Relaxed structures from a DFT study of interstitial H near the interface of SiO2 on Si0.75Ge0.25(001) strained to Si

They can include metastable forms and reference structures, such as a clean host or a free molecule. Learned potentials proposed many of the starting structures, and made any amorphous part.

A periodic cell (Ge20H7O69Si113, charge +1), relaxed in r2SCAN:
209
Lattice="10.8886 0 0 0 10.8886 0 0.5327 0.1803 30.2467" pbc="T T T"
O 2.826 8.201 0.147
O 8.343 2.706 0.242
Si 4.427 4.112 0.605
Si 1.67 7.101 0.572
Si 3.949 9.321 0.615
Si 1.293 1.269 0.683
Si 7.261 1.562 0.74
Si 7.457 7.369 0.737
Si 9.152 9.086 0.712
Si 9.458 3.778 0.817
Si 2.846 5.419 1.808
Si 8.329 5.519 1.946
Si 0.104 8.198 1.946
Si 5.593 8.2 1.928
Si 2.837 0.038 1.956
Si 5.693 2.765 2.035
Si 8.298 10.827 2.057
Si 0.068 2.605 2.151
Si 4.217 6.773 3.245
Si 4.231 1.397 3.309
Si 1.554 4.058 3.263
Si 1.48 9.547 3.325
Si 7.007 4.155 3.376
Si 9.702 6.8 3.354
Si 6.867 9.543 3.394
Si 9.637 1.24 3.465
Si 2.879 8.173 4.64
Si 8.29 2.69 4.707
Si 2.895 2.756 4.694
Ge 0.222 5.434 4.685
Ge 5.535 5.435 4.736
Si 8.316 8.189 4.706
Ge 0.134 10.81 4.827
Ge 5.519 10.905 4.775
Si 9.892 3.837 5.937
Ge 1.535 1.386 6.131
Ge 1.55 6.843 6.134
Ge 6.88 6.908 6.126
Si 4.139 9.523 6.131
Ge 6.931 1.402 6.179
Si 4.187 4.082 6.151
Si 9.612 9.486 6.187
H 8.947 4.855 6.699
Si 5.537 2.756 7.539
Si 2.876 5.454 7.542
Si 5.503 8.239 7.542
Si 11.006 8.168 7.523
Si 2.841 10.881 7.535
Si 8.291 10.886 7.549
Si 0.165 2.691 7.592
Si 8.076 5.662 7.754
Si 4.178 1.389 8.879
Si 9.623 1.368 8.929
Si 1.52 4.091 8.903
Si 4.193 6.845 8.921
Si 9.681 6.853 8.946
Si 1.473 9.525 8.895
Si 6.905 9.553 8.907
Si 6.893 4.056 8.959
Si 2.876 2.749 10.283
Si 8.302 2.749 10.319
Ge 11.002 5.402 10.298
Ge 5.542 5.463 10.332
Si 2.839 8.211 10.289
Si 8.279 8.2 10.261
Ge 5.515 10.924 10.285
Ge 10.991 10.87 10.31
Ge 1.528 1.382 11.695
Ge 6.878 1.426 11.724
Si 4.197 4.074 11.724
Si 9.648 4.072 11.731
Ge 1.507 6.806 11.694
Ge 6.971 6.844 11.725
Si 9.591 9.5 11.679
Si 4.158 9.576 11.697
Si 10.926 8.113 13.028
Si 5.546 8.249 13.019
Si 8.21 10.842 13.014
Si 11.033 2.725 13.069
Si 2.897 5.446 13.095
Si 8.328 5.441 13.122
Si 2.852 10.913 13.15
Si 5.528 2.794 13.184
Si 9.596 1.303 14.274
Si 1.413 9.44 14.331
Si 1.543 4.066 14.431
Si 4.261 6.896 14.393
Si 6.968 4.146 14.528
Si 9.64 6.81 14.522
Si 6.87 9.538 14.452
Si 4.177 1.427 14.579
Si 10.89 10.762 15.602
Si 8.368 2.665 15.727
Si 2.798 8.17 15.717
Ge 11.08 5.419 15.841
Si 8.265 8.231 15.823
Ge 5.764 5.754 15.863
Ge 5.569 10.927 15.926
Si 3.019 2.982 15.963
O 1.069 0.911 16.29
Si 10.072 3.625 17.01
Si 4.202 4.611 17.102
Si 1.808 6.587 17.14
Si 3.946 9.623 17.115
Si 9.415 9.768 17.118
Si 7.29 1.171 17.173
Si 0.807 2.009 17.457
O 2.314 2.63 17.46
Ge 6.935 7.192 17.517
O 3.02 5.615 17.661
O 8.361 10.915 17.663
H 3.011 10.55 17.809
O 5.011 3.986 18.364
H 9.647 3.991 18.372
O 9.988 8.978 18.434
O 6.792 2.019 18.471
O 1.101 7.233 18.45
Si 5.335 8.578 18.628
O 11.196 1.193 18.759
Si 6.313 3.42 19.129
O 7.542 4.487 19.149
O 9.589 6.428 19.192
Si 10.629 7.685 19.189
Si 8.01 6.036 19.392
O 5.934 9.871 19.462
O 4.757 7.54 19.767
Si 10.922 1.243 20.353
O 5.843 3.134 20.629
O 9.332 1.187 20.716
O 11.038 8.148 20.679
O 0.673 2.622 20.863
O 4.651 0.807 21.023
O 7.746 6.341 20.974
Si 5.641 10.425 20.966
O 0.708 10.79 20.978
O 3.255 2.986 21.247
Si 4.562 7.681 21.378
Si 4.712 2.361 21.481
O 1.586 4.985 21.614
Si 10.941 9.455 21.63
O 7.043 10.904 21.581
O 3.035 7.285 21.724
Si 8.598 0.271 21.849
Si 1.772 3.365 21.779
O 4.935 9.21 21.784
O 9.362 9.732 21.887
O 5.518 6.677 22.198
Si 7.015 6.119 22.412
Si 2.325 6.084 22.544
O 6.998 4.56 22.87
O 5.208 2.541 23.014
O 0.805 9.178 23.023
O 8.741 1 23.275
O 1.487 2.842 23.278
O 3.471 5.253 23.334
O 7.701 6.981 23.6
O 1.337 6.695 23.659
Si 6.21 3.515 23.839
H 1.955 3.233 24.023
Si 0.669 8.067 24.185
O 10.019 7.763 24.476
Si 8.091 1.221 24.729
O 7.206 2.576 24.698
O 5.348 4.392 24.895
Si 3.919 5.133 24.87
Si 8.588 7.228 24.929
O 7.194 10.805 25.135
O 2.755 4.208 25.531
O 1.36 8.603 25.527
O 4.029 6.588 25.552
O 8.74 5.817 25.732
O 9.319 1.435 25.762
O 7.962 8.366 25.908
O 5.444 8.835 25.933
Si 6.889 9.559 26.135
H 2.827 10.603 26.053
O 0.762 2.692 26.379
Si 4.544 7.674 26.638
Si 2.153 9.446 26.651
Si 2.038 3.573 26.828
Si 10.161 2.242 26.868
O 9.37 3.62 27.22
Si 8.978 5.197 27.206
O 3.263 8.424 27.289
O 3.117 2.626 27.569
O 5.293 4.161 27.641
O 6.931 10.186 27.64
O 5.402 6.844 27.749
O 1.634 4.792 27.803
O 1.112 9.98 27.777
O 10.184 6.045 27.919
O 5.375 1.454 27.954
O 7.61 5.373 28.043
O 10.36 1.208 28.112
Si 4.572 2.827 28.231
Si 6.028 5.457 28.305
Si 6.162 0.243 28.697
Si 0.587 5.547 28.764
Si 11.029 10.776 28.786
O 9.921 9.743 29.387
O 1.389 6.752 29.491
O 5.116 10.212 29.533
H 7.704 7.306 29.552
O 7.228 0.951 29.682
O 4.43 3.118 29.826
O 10.934 4.48 29.847
H 2.352 2.384 29.934
O 5.785 5.371 29.918
O 0.949 0.33 30.117

A periodic cell (Ge20H7O69Si113, net moment 1 μB), relaxed in r2SCAN:
209
Lattice="10.8886 0 0 0 10.8886 0 0.5327 0.1803 30.2467" pbc="T T T"
O 2.831 8.198 0.145
O 8.35 2.699 0.241
Si 4.443 4.106 0.614
Si 1.681 7.093 0.582
Si 3.955 9.315 0.628
Si 1.298 1.263 0.692
Si 7.273 1.552 0.75
Si 7.46 7.353 0.742
Si 9.156 9.065 0.711
Si 9.464 3.77 0.827
Si 2.86 5.409 1.809
Si 5.6 8.195 1.939
Si 2.839 0.03 1.967
Si 5.704 2.756 2.043
Si 8.334 5.51 1.958
Si 0.107 8.185 1.952
Si 8.313 10.81 2.051
Si 0.075 2.6 2.158
Si 4.234 1.395 3.317
Si 1.558 4.063 3.266
Si 4.221 6.768 3.253
Si 1.48 9.538 3.333
Si 7.015 4.145 3.39
Si 9.706 6.794 3.368
Si 6.874 9.546 3.4
Si 9.635 1.231 3.46
Si 2.879 8.165 4.648
Si 8.316 2.681 4.703
Si 2.895 2.756 4.697
Ge 0.221 5.414 4.687
Ge 5.547 5.438 4.741
Si 8.314 8.186 4.708
Ge 0.138 10.812 4.828
Ge 5.523 10.906 4.784
Si 9.922 3.798 5.918
Ge 1.555 1.372 6.136
Ge 1.54 6.836 6.132
Ge 6.888 6.907 6.132
Si 4.146 9.512 6.137
Ge 6.94 1.413 6.177
Si 4.192 4.082 6.152
Si 9.614 9.485 6.187
H 8.975 4.767 6.812
Si 5.548 2.768 7.544
Si 2.873 5.453 7.541
Si 5.515 8.229 7.536
Si 11.002 8.163 7.527
Si 2.855 10.867 7.53
Si 8.292 10.89 7.547
Si 0.184 2.675 7.562
Si 8.052 5.699 7.771
Si 4.179 1.396 8.872
Si 9.627 1.383 8.916
Si 1.509 4.086 8.892
Si 4.193 6.845 8.918
Si 1.469 9.526 8.89
Si 6.909 9.551 8.903
Si 6.877 4.095 8.965
Si 9.655 6.873 8.95
Si 2.872 2.755 10.276
Si 8.294 2.767 10.297
Ge 10.993 5.413 10.277
Ge 5.521 5.457 10.344
Si 2.835 8.214 10.283
Si 8.284 8.215 10.27
Ge 5.516 10.93 10.275
Ge 10.982 10.874 10.303
Ge 1.52 1.388 11.686
Ge 6.877 1.44 11.71
Si 4.175 4.082 11.735
Si 9.643 4.083 11.716
Ge 1.495 6.81 11.684
Ge 6.962 6.851 11.715
Si 9.581 9.519 11.689
Si 4.154 9.584 11.688
Si 10.921 8.124 13.022
Si 5.541 8.256 13.012
Si 8.204 10.864 13.016
Si 11.025 2.736 13.059
Si 8.321 5.45 13.111
Si 2.876 5.453 13.098
Si 2.846 10.921 13.142
Si 5.52 2.8 13.178
Si 9.59 1.32 14.276
Si 1.407 9.448 14.327
Si 1.527 4.075 14.432
Si 4.25 6.907 14.385
Si 6.862 9.55 14.444
Si 6.963 4.153 14.519
Si 9.633 6.818 14.514
Si 4.17 1.433 14.573
Si 10.884 10.771 15.597
Si 8.36 2.678 15.73
Si 2.791 8.18 15.716
Ge 11.066 5.428 15.842
Si 8.259 8.241 15.813
Ge 5.753 5.758 15.851
Ge 5.561 10.933 15.924
Si 3.009 2.989 15.955
O 1.064 0.911 16.3
Si 10.063 3.634 17.015
Si 4.193 4.618 17.091
Si 1.801 6.592 17.133
Si 3.942 9.626 17.117
Si 9.408 9.775 17.11
Si 7.283 1.177 17.168
Si 0.801 2.02 17.454
O 2.308 2.638 17.46
Ge 6.928 7.196 17.504
O 3.014 5.622 17.66
O 8.356 10.922 17.665
H 3.013 10.548 17.828
O 5.001 3.992 18.358
H 9.648 3.99 18.384
O 9.982 8.986 18.432
O 6.784 2.021 18.474
O 1.096 7.237 18.45
Si 5.334 8.575 18.623
O 11.194 1.208 18.765
Si 6.303 3.425 19.12
O 7.532 4.491 19.149
O 9.581 6.434 19.191
Si 10.621 7.69 19.179
Si 7.999 6.043 19.381
O 5.936 9.866 19.467
O 4.761 7.539 19.771
Si 10.913 1.246 20.352
O 5.83 3.143 20.623
O 9.324 1.185 20.716
O 11.031 8.148 20.674
O 0.659 2.62 20.884
O 4.65 0.808 21.02
O 7.737 6.344 20.969
Si 5.637 10.423 20.964
O 0.699 10.791 20.976
O 3.245 2.977 21.253
Si 4.562 7.681 21.379
Si 4.708 2.361 21.477
O 1.582 4.982 21.619
Si 10.935 9.454 21.624
O 7.036 10.902 21.589
O 3.036 7.281 21.725
Si 8.593 0.268 21.849
Si 1.765 3.362 21.789
O 4.926 9.213 21.787
O 9.356 9.73 21.887
O 5.519 6.686 22.211
Si 7.017 6.122 22.41
Si 2.325 6.082 22.545
O 6.997 4.562 22.868
O 5.209 2.54 23.009
O 0.804 9.178 23.015
O 8.74 0.997 23.275
O 1.487 2.846 23.292
O 3.468 5.25 23.335
O 7.716 6.978 23.594
O 1.335 6.696 23.658
Si 6.211 3.514 23.835
H 1.952 3.243 24.036
Si 0.675 8.073 24.183
O 10.025 7.775 24.484
Si 8.094 1.219 24.731
O 7.207 2.574 24.692
O 5.347 4.389 24.891
Si 3.919 5.13 24.872
Si 8.595 7.228 24.929
O 7.197 10.803 25.139
O 2.754 4.206 25.532
O 4.031 6.587 25.549
O 1.379 8.613 25.514
O 8.755 5.816 25.725
O 9.325 1.438 25.755
O 7.961 8.363 25.906
O 5.445 8.832 25.934
Si 6.891 9.558 26.142
H 2.846 10.602 26.064
O 0.772 2.684 26.382
Si 4.549 7.668 26.641
Si 2.163 9.447 26.655
Si 2.045 3.568 26.836
Si 10.168 2.237 26.87
O 9.378 3.618 27.209
Si 8.992 5.197 27.203
O 3.265 8.416 27.289
O 3.13 2.622 27.563
O 5.306 4.152 27.634
O 6.934 10.182 27.643
O 5.409 6.833 27.743
O 1.639 4.786 27.806
O 1.111 9.979 27.766
O 10.2 6.043 27.908
O 5.379 1.445 27.951
O 7.619 5.372 28.027
O 10.358 1.196 28.105
Si 4.584 2.822 28.235
Si 6.039 5.447 28.305
Si 6.165 0.239 28.709
Si 0.593 5.544 28.773
Si 11.031 10.768 28.791
O 9.928 9.728 29.381
O 1.4 6.747 29.492
O 5.12 10.206 29.537
H 7.692 7.299 29.558
O 7.235 0.954 29.679
O 4.44 3.119 29.823
O 10.925 4.475 29.84
H 2.363 2.371 29.939
O 5.803 5.359 29.913
O 0.957 0.329 30.109

A periodic cell (Ge20H7O69Si113, charge +1), relaxed in r2SCAN:
209
Lattice="10.8886 0 0 0 10.8886 0 0.5327 0.1803 30.2467" pbc="T T T"
O 2.811 8.218 0.142
O 8.321 2.728 0.24
Si 4.395 4.135 0.598
Si 1.647 7.128 0.569
Si 3.935 9.337 0.606
Si 1.274 1.285 0.676
Si 7.24 1.583 0.732
Si 7.438 7.387 0.725
Si 9.128 9.116 0.701
Si 9.445 3.796 0.808
Si 2.813 5.44 1.82
Si 8.315 5.541 1.94
Si 0.08 8.243 1.946
Si 5.577 8.216 1.928
Si 2.821 0.06 1.958
Si 5.66 2.787 2.03
Si 8.283 10.858 2.061
Si 0.055 2.623 2.153
Si 4.193 6.794 3.236
Si 4.205 1.414 3.312
Si 1.516 4.087 3.279
Si 9.689 6.832 3.339
Si 1.468 9.583 3.326
Si 6.983 4.17 3.354
Si 6.85 9.568 3.383
Si 9.612 1.278 3.47
Si 8.289 2.748 4.724
Si 2.858 2.781 4.718
Ge 0.156 5.439 4.703
Ge 5.533 5.47 4.726
Si 2.855 8.191 4.655
Si 8.291 8.203 4.695
Ge 5.507 0.043 4.778
Ge 0.118 10.86 4.858
Si 9.628 4.103 6.047
Si 4.209 4.089 6.135
Ge 1.533 6.832 6.121
Ge 6.919 6.877 6.127
Si 4.125 9.549 6.119
Ge 6.94 1.414 6.165
Ge 1.476 1.454 6.173
Si 9.615 9.473 6.173
Si 5.559 2.766 7.546
Si 8.303 5.444 7.479
Si 2.896 5.454 7.525
Si 5.514 8.229 7.534
Si 11.01 8.153 7.531
Si 8.289 10.862 7.531
Si 2.816 10.918 7.567
Si 10.773 2.956 7.802
H 9.818 3.899 8.606
Si 4.222 1.374 8.878
Si 1.611 4.086 8.926
Si 6.997 4.068 8.875
Si 4.226 6.82 8.908
Si 9.68 6.756 8.863
Si 1.503 9.488 8.892
Si 6.932 9.517 8.894
Si 9.618 1.268 8.959
Si 8.321 8.134 10.218
Si 2.935 2.725 10.299
Si 8.315 2.708 10.313
Ge 5.612 5.424 10.287
Ge 11.066 5.407 10.3
Si 2.876 8.182 10.296
Ge 11.025 10.813 10.323
Ge 5.558 10.901 10.286
Ge 1.549 1.366 11.683
Ge 6.894 1.424 11.731
Si 9.689 4.047 11.696
Si 4.255 4.071 11.71
Ge 1.53 6.806 11.711
Ge 6.998 6.821 11.702
Si 9.606 9.447 11.661
Si 4.187 9.562 11.687
Si 10.948 8.105 13.046
Si 5.575 8.23 13.012
Si 8.236 10.818 12.996
Si 11.058 2.712 13.068
Si 2.935 5.432 13.088
Si 8.361 5.419 13.101
Si 2.876 10.902 13.146
Si 5.548 2.784 13.198
Si 9.624 1.277 14.259
Si 1.442 9.432 14.334
Si 1.58 4.049 14.423
Si 4.292 6.879 14.39
Si 6.903 9.519 14.442
Si 7.004 4.13 14.52
Si 9.665 6.785 14.518
Si 4.196 1.413 14.58
Si 10.919 10.751 15.604
Si 8.4 2.643 15.718
Si 2.826 8.154 15.716
Ge 11.115 5.402 15.836
Si 8.292 8.211 15.823
Ge 5.796 5.739 15.862
Ge 5.601 10.912 15.917
Si 3.044 2.966 15.97
O 1.087 0.911 16.292
Si 10.095 3.615 17.003
Si 4.231 4.598 17.101
Si 1.835 6.573 17.143
Si 3.974 9.614 17.103
Si 9.442 9.752 17.114
Si 7.319 1.158 17.169
Si 0.826 2.005 17.462
O 2.335 2.623 17.467
Ge 6.957 7.182 17.52
O 3.051 5.605 17.66
O 8.386 10.898 17.66
H 3.039 10.545 17.793
O 5.041 3.977 18.365
H 9.656 3.989 18.358
O 10.016 8.964 18.431
O 6.824 2.011 18.466
O 1.125 7.215 18.456
Si 5.353 8.573 18.625
O 11.213 1.184 18.761
Si 6.343 3.408 19.129
O 7.569 4.478 19.159
O 9.611 6.418 19.202
Si 10.652 7.674 19.192
Si 8.03 6.03 19.396
O 5.946 9.868 19.461
O 4.761 7.542 19.761
Si 10.934 1.241 20.353
O 5.868 3.118 20.627
O 9.343 1.188 20.714
O 11.056 8.146 20.682
O 0.686 2.622 20.859
O 4.655 0.806 21.021
O 7.755 6.345 20.975
Si 5.648 10.425 20.963
O 0.717 10.79 20.984
O 3.27 2.996 21.226
Si 4.564 7.683 21.371
Si 4.721 2.361 21.473
O 1.592 4.988 21.606
Si 10.947 9.454 21.63
O 7.049 10.909 21.578
O 3.036 7.293 21.718
Si 8.605 0.272 21.844
Si 1.788 3.369 21.767
O 4.943 9.21 21.781
O 9.366 9.732 21.879
O 5.517 6.676 22.189
Si 7.015 6.125 22.408
Si 2.326 6.09 22.536
O 6.998 4.567 22.868
O 5.205 2.548 23.009
O 0.8 9.18 23.03
O 8.747 1.001 23.271
O 1.514 2.842 23.267
O 3.474 5.262 23.326
O 7.689 6.992 23.599
O 1.336 6.696 23.653
Si 6.207 3.522 23.834
H 1.972 3.244 24.012
Si 0.662 8.062 24.185
O 10.012 7.753 24.475
Si 8.091 1.229 24.721
O 7.206 2.584 24.689
O 5.344 4.397 24.892
Si 3.919 5.145 24.863
Si 8.575 7.236 24.928
O 7.19 10.816 25.127
O 2.747 4.229 25.524
O 4.029 6.601 25.543
O 1.346 8.593 25.533
O 8.712 5.826 25.734
O 9.314 1.446 25.758
O 7.957 8.381 25.905
O 5.437 8.849 25.922
H 2.802 10.609 26.038
Si 6.882 9.573 26.128
O 0.747 2.723 26.367
Si 4.539 7.689 26.628
Si 2.14 9.451 26.646
Si 2.025 3.598 26.819
Si 10.152 2.26 26.861
O 9.351 3.631 27.218
Si 8.96 5.208 27.207
O 3.258 8.439 27.283
O 3.099 2.644 27.558
O 5.277 4.18 27.636
O 6.914 10.205 27.632
O 5.399 6.863 27.741
O 1.625 4.819 27.796
O 1.102 9.987 27.775
O 10.168 6.058 27.913
O 5.357 1.475 27.951
O 10.363 1.228 28.105
O 7.597 5.381 28.054
Si 4.552 2.848 28.224
Si 6.013 5.474 28.304
Si 6.145 0.262 28.689
Si 0.572 5.565 28.758
Si 11.019 10.791 28.779
O 9.898 9.768 29.375
O 1.363 6.774 29.492
H 7.677 7.337 29.54
O 5.098 10.232 29.525
O 7.214 0.968 29.674
O 4.397 3.145 29.816
O 10.921 4.489 29.834
H 2.332 2.392 29.919
O 5.755 5.394 29.915
O 0.936 0.338 30.115

A periodic cell (Ge20H7O69Si113, charge -1), relaxed in r2SCAN:
209
Lattice="10.8886 0 0 0 10.8886 0 0.5327 0.1803 30.2467" pbc="T T T"
O 2.824 8.202 0.144
O 8.336 2.712 0.238
Si 4.415 4.12 0.634
Si 1.67 7.106 0.601
Si 3.945 9.322 0.634
Si 1.293 1.282 0.708
Si 9.148 9.103 0.737
Si 7.261 1.57 0.766
Si 9.448 3.784 0.833
Si 7.458 7.381 0.753
Si 2.837 5.423 1.845
Si 5.59 8.209 1.945
Si 2.835 0.042 1.971
Si 5.687 2.773 2.049
Si 8.326 5.528 1.962
Si 0.101 8.21 1.96
Si 8.298 10.843 2.089
Si 0.057 2.613 2.168
Si 4.223 1.407 3.325
Si 1.525 4.071 3.3
Si 4.227 6.776 3.271
Si 1.474 9.559 3.345
Si 6.991 4.166 3.391
Si 9.695 6.824 3.368
Si 6.867 9.546 3.415
Si 9.625 1.269 3.501
Si 2.882 2.759 4.708
Si 8.311 2.752 4.734
Ge 0.156 5.42 4.715
Si 2.878 8.174 4.651
Si 8.277 8.163 4.731
Ge 5.58 5.489 4.777
Ge 0.141 10.837 4.847
Ge 5.519 10.913 4.787
Si 9.697 4.035 6.09
Si 4.199 4.095 6.132
Ge 1.535 6.834 6.121
Si 4.172 9.493 6.138
Ge 1.53 1.411 6.177
Ge 6.941 1.423 6.169
Si 9.61 9.482 6.169
Ge 7.058 6.759 6.256
Si 5.53 2.762 7.533
Si 2.877 5.45 7.531
Si 5.574 8.178 7.498
Si 11.007 8.173 7.517
Si 2.861 10.867 7.518
Si 8.299 10.887 7.537
Si 10.99 2.76 7.562
Si 8.511 5.221 7.707
H 9.486 4.174 8.611
Si 4.186 1.381 8.864
Si 9.632 1.38 8.905
Si 1.511 4.089 8.888
Si 6.889 4.067 8.923
Si 9.683 6.84 8.909
Si 4.203 6.855 8.892
Si 1.485 9.523 8.878
Si 6.905 9.546 8.88
Si 8.29 8.191 10.211
Si 2.882 2.75 10.255
Si 8.298 2.762 10.276
Ge 11.027 5.434 10.282
Ge 5.54 5.455 10.285
Si 2.853 8.213 10.269
Ge 5.537 10.93 10.268
Ge 10.989 10.866 10.278
Si 9.597 9.484 11.645
Ge 1.528 1.382 11.665
Ge 6.913 1.429 11.707
Si 4.211 4.074 11.697
Si 9.659 4.081 11.688
Ge 1.535 6.803 11.689
Ge 6.975 6.838 11.679
Si 4.17 9.582 11.671
Si 11.035 2.733 13.038
Si 10.943 8.116 13.004
Si 5.559 8.245 12.987
Si 8.227 10.828 12.993
Si 2.92 5.44 13.082
Si 8.337 5.44 13.085
Si 2.857 10.917 13.123
Si 5.538 2.787 13.156
Si 9.61 1.3 14.249
Si 1.419 9.447 14.312
Si 1.552 4.066 14.407
Si 4.277 6.898 14.373
Si 6.879 9.532 14.427
Si 6.977 4.145 14.495
Si 9.647 6.81 14.49
Si 4.181 1.431 14.556
Si 10.899 10.764 15.585
Si 8.374 2.662 15.697
Si 2.806 8.171 15.696
Ge 11.088 5.422 15.815
Ge 5.774 5.748 15.842
Si 8.273 8.226 15.802
Si 3.023 2.984 15.943
Ge 5.579 10.927 15.901
O 1.075 0.893 16.312
Si 10.073 3.63 16.98
Si 7.299 1.172 17.146
Si 4.207 4.614 17.078
Si 1.815 6.586 17.115
Si 3.959 9.621 17.094
Si 9.416 9.767 17.09
Si 0.809 2.022 17.442
O 2.317 2.639 17.451
Ge 6.941 7.188 17.498
O 3.028 5.619 17.652
O 8.369 10.916 17.654
H 3.034 10.54 17.816
H 9.648 3.989 18.346
O 5.013 3.991 18.355
O 1.107 7.228 18.438
O 9.992 8.983 18.42
O 6.803 2.021 18.456
Si 5.345 8.574 18.606
O 11.202 1.23 18.768
Si 6.318 3.421 19.105
O 7.546 4.488 19.157
O 9.594 6.431 19.196
Si 10.633 7.687 19.163
Si 8.009 6.044 19.375
O 5.941 9.865 19.46
O 4.763 7.547 19.764
Si 10.917 1.258 20.351
O 5.845 3.13 20.611
O 9.327 1.199 20.719
O 11.044 8.153 20.66
O 0.663 2.626 20.9
O 4.646 0.808 21.014
O 7.748 6.347 20.969
Si 5.639 10.427 20.952
O 0.698 10.799 20.973
O 3.254 2.989 21.24
Si 4.567 7.688 21.368
Si 4.714 2.364 21.463
O 1.59 4.99 21.622
Si 10.932 9.457 21.609
O 7.035 10.916 21.58
O 3.041 7.291 21.724
Si 8.593 0.273 21.84
Si 1.778 3.371 21.789
O 4.934 9.218 21.782
O 9.351 9.731 21.863
O 5.522 6.691 22.201
Si 7.021 6.129 22.404
Si 2.329 6.094 22.545
O 6.995 4.569 22.864
O 5.208 2.547 22.998
O 0.788 9.184 23.008
O 8.743 0.986 23.275
O 1.517 2.854 23.295
O 3.471 5.265 23.339
O 7.711 6.984 23.597
O 1.334 6.708 23.653
Si 6.207 3.519 23.828
H 1.971 3.265 24.039
Si 0.666 8.081 24.18
O 10.019 7.774 24.485
Si 8.093 1.223 24.728
O 7.207 2.578 24.677
O 5.343 4.388 24.888
Si 3.92 5.139 24.877
Si 8.585 7.236 24.935
O 7.191 10.813 25.14
O 2.748 4.223 25.534
O 1.373 8.628 25.506
O 4.04 6.596 25.55
O 9.324 1.451 25.749
O 8.737 5.829 25.737
O 7.955 8.379 25.903
O 5.439 8.845 25.943
H 2.833 10.612 26.078
Si 6.883 9.573 26.151
O 0.762 2.705 26.38
Si 4.544 7.678 26.65
Si 2.147 9.454 26.661
Si 2.038 3.584 26.841
Si 10.161 2.251 26.872
O 9.362 3.628 27.205
Si 8.98 5.208 27.217
O 3.251 8.42 27.286
O 3.125 2.634 27.557
O 5.297 4.167 27.638
O 6.928 10.203 27.646
O 5.404 6.846 27.75
O 1.634 4.803 27.807
O 1.086 9.978 27.763
O 10.194 6.05 27.91
O 5.373 1.461 27.963
O 7.608 5.381 28.042
O 10.355 1.208 28.099
Si 4.574 2.837 28.244
Si 6.027 5.459 28.325
Si 6.157 0.251 28.724
Si 0.586 5.551 28.786
Si 11.023 10.783 28.8
O 9.914 9.762 29.399
O 1.391 6.752 29.504
O 5.107 10.209 29.532
H 7.699 7.338 29.564
O 7.228 0.958 29.693
O 4.417 3.141 29.825
O 10.912 4.47 29.832
O 5.776 5.374 29.925
H 2.351 2.402 29.96
O 0.973 0.35 30.094
